Relaxed structures: P63mc AlN(11-20) on Pbcn Rh2O3(100)

1 cell of AlN(11-20) on 1 of Rh2O3(100), with [0001] along [010]; the film is strained by +4.1% and +0.1% in the plane and −0.8% along its normal. The learned potential PET-MAD placed the film on the substrate, for up to three pairs of terminations. DFT then relaxed up to 6 Å on each side of the interface, with the rest of the substrate held and the rest of the film rigid, and the same atoms of each slab alone.

The interface (24 Al, 24 N, 42 O and 28 Rh atoms), relaxed in r2SCAN+rVV10:
118
Lattice="5.1769 0 0 0 5.3801 0 0 0 56" pbc="T T F"
O 0.542 2.039 6.828
O 4.633 4.729 6.823
Rh 1.216 0.198 7.16
Rh 3.956 2.888 7.159
O 2.855 1.347 7.826
O 2.316 4.039 7.828
Rh 1.309 2.517 8.648
Rh 3.863 5.207 8.645
O 0.551 0.578 9.003
O 4.617 3.267 9.003
O 3.131 0.615 10.428
O 2.042 3.305 10.428
Rh 3.873 2.517 10.758
Rh 1.302 5.207 10.757
O 0.26 1.342 11.527
O 4.917 4.032 11.529
Rh 3.881 0.164 12.302
Rh 1.295 2.854 12.302
O 3.137 2.079 12.625
O 2.039 4.769 12.625
O 0.549 2.079 14.053
O 4.628 4.769 14.053
Rh 1.293 0.164 14.377
Rh 3.884 2.854 14.377
O 2.85 1.345 15.15
O 2.327 4.035 15.15
Rh 1.293 2.526 15.923
Rh 3.884 5.216 15.923
O 0.549 0.611 16.247
O 4.628 3.301 16.247
O 3.137 0.611 17.675
O 2.039 3.301 17.675
Rh 3.881 2.526 17.998
Rh 1.295 5.216 17.998
O 0.262 1.345 18.772
O 4.915 4.035 18.772
Rh 3.881 0.164 19.545
Rh 1.295 2.854 19.545
O 3.137 2.079 19.869
O 2.039 4.769 19.869
O 0.549 2.079 21.297
O 4.628 4.769 21.297
Rh 1.293 0.164 21.62
Rh 3.884 2.854 21.62
O 2.85 1.345 22.394
O 2.327 4.035 22.394
Rh 1.293 2.526 23.167
Rh 3.884 5.216 23.167
O 0.549 0.611 23.49
O 4.628 3.301 23.49
O 3.137 0.611 24.919
O 2.039 3.301 24.919
Rh 3.881 2.526 25.242
Rh 1.295 5.216 25.242
O 0.264 1.346 26.009
O 4.918 4.034 26.007
Rh 3.889 0.163 26.775
Rh 1.297 2.851 26.79
O 3.142 2.074 27.126
O 2.044 4.77 27.125
O 0.564 2.062 28.53
O 4.624 4.791 28.49
Rh 1.319 0.157 28.881
Rh 3.886 2.833 28.871
O 2.88 1.345 29.741
O 2.338 4.021 29.686
Rh 3.957 5.156 30.429
Rh 1.281 2.506 30.457
O 0.619 0.592 30.794
O 4.584 3.251 30.782
N 1.674 3.321 32.359
Al 3.545 3.34 32.393
Al 0.862 5.057 32.38
N 4.138 5.068 32.51
Al 0.934 2.399 33.839
N 1.56 0.623 33.851
Al 3.476 0.647 33.9
N 4.182 2.396 33.868
N 1.568 3.317 35.39
Al 3.513 3.325 35.402
Al 0.911 5.105 35.405
N 4.151 5.109 35.426
N 1.565 0.632 36.938
Al 0.92 2.42 36.936
N 4.154 2.419 36.94
Al 3.506 0.632 36.951
N 1.566 3.322 38.479
Al 3.508 3.321 38.48
Al 0.918 5.11 38.479
N 4.153 5.108 38.48
N 1.566 0.632 40.018
Al 3.508 0.63 40.018
Al 0.918 2.42 40.018
N 4.153 2.418 40.018
N 1.566 3.322 41.556
Al 3.508 3.321 41.557
Al 0.918 5.11 41.556
N 4.153 5.108 41.557
N 1.566 0.632 43.095
Al 3.508 0.63 43.095
Al 0.918 2.42 43.095
N 4.153 2.418 43.095
N 1.568 3.324 44.63
Al 3.507 3.322 44.629
Al 0.919 5.108 44.629
N 4.156 5.107 44.63
Al 3.509 0.635 46.148
Al 0.92 2.415 46.149
N 1.565 0.624 46.166
N 4.153 2.426 46.166
N 1.58 3.327 47.717
N 4.168 5.105 47.719
Al 3.522 3.334 47.752
Al 0.932 5.098 47.752
Al 3.403 0.805 49.032
Al 0.815 2.246 49.029
N 1.631 0.657 49.189
N 4.218 2.394 49.19

The strained slab of P63mc AlN(11-20) alone (24 Al and 24 N atoms), relaxed in r2SCAN+rVV10:
48
Lattice="5.1769 0 0 0 5.3801 0 0 0 30.24" pbc="T T F"
N 1.625 3.345 6.702
N 4.214 5.083 6.702
Al 3.403 3.49 6.864
Al 0.814 4.938 6.864
Al 3.521 0.641 8.146
Al 0.933 2.407 8.146
N 1.579 0.633 8.183
N 4.167 2.414 8.183
N 1.562 3.313 9.735
Al 3.508 3.322 9.749
Al 0.92 5.105 9.749
N 4.151 5.115 9.735
N 1.567 0.632 11.275
Al 3.508 0.629 11.271
Al 0.92 2.418 11.272
N 4.155 2.416 11.275
N 1.566 3.321 12.812
Al 3.508 3.319 12.812
Al 0.918 5.108 12.812
N 4.153 5.107 12.813
N 1.566 0.631 14.351
Al 3.508 0.629 14.351
Al 0.918 2.418 14.351
N 4.153 2.417 14.351
N 1.566 3.321 15.889
Al 3.508 3.319 15.889
Al 0.918 5.108 15.889
N 4.153 5.107 15.89
N 1.566 0.631 17.428
Al 3.508 0.629 17.428
Al 0.918 2.418 17.428
N 4.153 2.417 17.428
N 1.568 3.322 18.963
Al 3.507 3.321 18.962
Al 0.918 5.107 18.962
N 4.156 5.105 18.963
N 1.565 0.623 20.499
Al 3.509 0.634 20.481
Al 0.92 2.414 20.482
N 4.153 2.425 20.499
N 1.58 3.326 22.05
Al 3.522 3.333 22.084
Al 0.932 5.096 22.085
N 4.167 5.104 22.052
Al 3.403 0.804 23.364
Al 0.814 2.245 23.362
N 1.63 0.656 23.522
N 4.218 2.393 23.523
